Relaxed crystal structures

Ni3Cd2In (P6/mmm), relaxed in r2SCAN:
{"group": "P6/mmm", "cell": {"a": 5.155, "c": 4.4}, "sites": [["Ni", "3f", 0.5, 0, 0], ["Cd", "2d", "1/3", "2/3", 0.5], ["In", "1a", 0, 0, 0]]}

Ni3InSn2 (P6/mmm), relaxed in r2SCAN:
{"group": "P6/mmm", "cell": {"a": 5.278, "c": 4.229}, "sites": [["Ni", "3f", 0.5, 0, 0], ["In", "1a", 0, 0, 0], ["Sn", "2d", "1/3", "2/3", 0.5]]}

Zr3Tc2In (P4/mmm), relaxed in r2SCAN:
{"group": "P4/mmm", "cell": {"a": 3.358, "c": 10.231}, "sites": [["Zr", "1a", 0, 0, 0], ["Zr", "2g", 0, 0, 0.3075], ["Tc", "2h", 0.5, 0.5, 0.1631], ["In", "1d", 0.5, 0.5, 0.5]]}

Ni3InSn2 (P6/mmm), relaxed in PBEsol:
{"group": "P6/mmm", "cell": {"a": 5.252, "c": 4.215}, "sites": [["Ni", "3f", 0.5, 0, 0], ["In", "1a", 0, 0, 0], ["Sn", "2d", "1/3", "2/3", 0.5]]}

Hf3Tc2In (P4/mmm), relaxed in r2SCAN:
{"group": "P4/mmm", "cell": {"a": 3.334, "c": 10.122}, "sites": [["Hf", "1a", 0, 0, 0], ["Hf", "2g", 0, 0, 0.3064], ["Tc", "2h", 0.5, 0.5, 0.1646], ["In", "1d", 0.5, 0.5, 0.5]]}

Dy2Rh3In (P-3m1), relaxed in r2SCAN:
{"group": "P-3m1", "cell": {"a": 4.712, "c": 11.499}, "sites": [["Dy", "1a", 0, 0, 0], ["Dy", "1b", 0, 0, 0.5], ["Dy", "2d", "1/3", "2/3", 0.1784], ["Rh", "2c", 0, 0, 0.2518], ["Rh", "2d", "1/3", "2/3", 0.4206], ["Rh", "2d", "1/3", "2/3", 0.9149], ["In", "2d", "1/3", "2/3", 0.6649]]}

Er2Pd3In (P-3m1), relaxed in r2SCAN:
{"group": "P-3m1", "cell": {"a": 4.816, "c": 11.585}, "sites": [["Er", "1a", 0, 0, 0], ["Er", "1b", 0, 0, 0.5], ["Er", "2d", "1/3", "2/3", 0.1792], ["Pd", "2c", 0, 0, 0.2498], ["Pd", "2d", "1/3", "2/3", 0.426], ["Pd", "2d", "1/3", "2/3", 0.9178], ["In", "2d", "1/3", "2/3", 0.6676]]}

Sr2Zn3In (Cm), relaxed in r2SCAN:
{"group": "Cm", "cell": {"a": 11.183, "b": 4.752, "c": 7.905, "beta": 133.81}, "sites": [["Sr", "2a", 0, 0, 0], ["Sr", "2a", 0.0867, 0, 0.5908], ["Zn", "2a", 0.3707, 0, 0.1767], ["Zn", "2a", 0.3897, 0, 0.5987], ["Zn", "2a", 0.7097, 0, 0.0221], ["In", "2a", 0.7084, 0, 0.4021]]}

Sm3Mg2In (P-3m1), relaxed in r2SCAN:
{"group": "P-3m1", "cell": {"a": 5.421, "c": 13.306}, "sites": [["Sm", "2c", 0, 0, 0.2491], ["Sm", "2d", "1/3", "2/3", 0.0853], ["Sm", "2d", "1/3", "2/3", 0.5866], ["Mg", "1a", 0, 0, 0], ["Mg", "1b", 0, 0, 0.5], ["Mg", "2d", "1/3", "2/3", 0.3398], ["In", "2d", "1/3", "2/3", 0.8365]]}

Sm3Mg2In (P4/mmm), relaxed in r2SCAN:
{"group": "P4/mmm", "cell": {"a": 3.833, "c": 11.592}, "sites": [["Sm", "1a", 0, 0, 0], ["Sm", "2g", 0, 0, 0.3357], ["Mg", "2h", 0.5, 0.5, 0.165], ["In", "1d", 0.5, 0.5, 0.5]]}

Cs2Ag3In (Pmma), relaxed in r2SCAN:
{"group": "Pmma", "cell": {"a": 5.95, "b": 6.944, "c": 9.357}, "sites": [["Cs", "2e", 0.25, 0, 0.3756], ["Cs", "2f", 0.25, 0.5, 0.1409], ["Ag", "2a", 0, 0, 0], ["Ag", "4k", 0.25, 0.2032, 0.7901], ["In", "2f", 0.25, 0.5, 0.5856]]}

Rb3InSb2 (Ibam), relaxed in r2SCAN:
{"group": "Ibam", "cell": {"a": 8.8, "b": 15.77, "c": 7.605}, "sites": [["Rb", "4a", 0, 0, 0.25], ["Rb", "8j", 0.1989, 0.3248, 0], ["In", "4b", 0.5, 0, 0.25], ["Sb", "8j", 0.1873, 0.5955, 0]]}
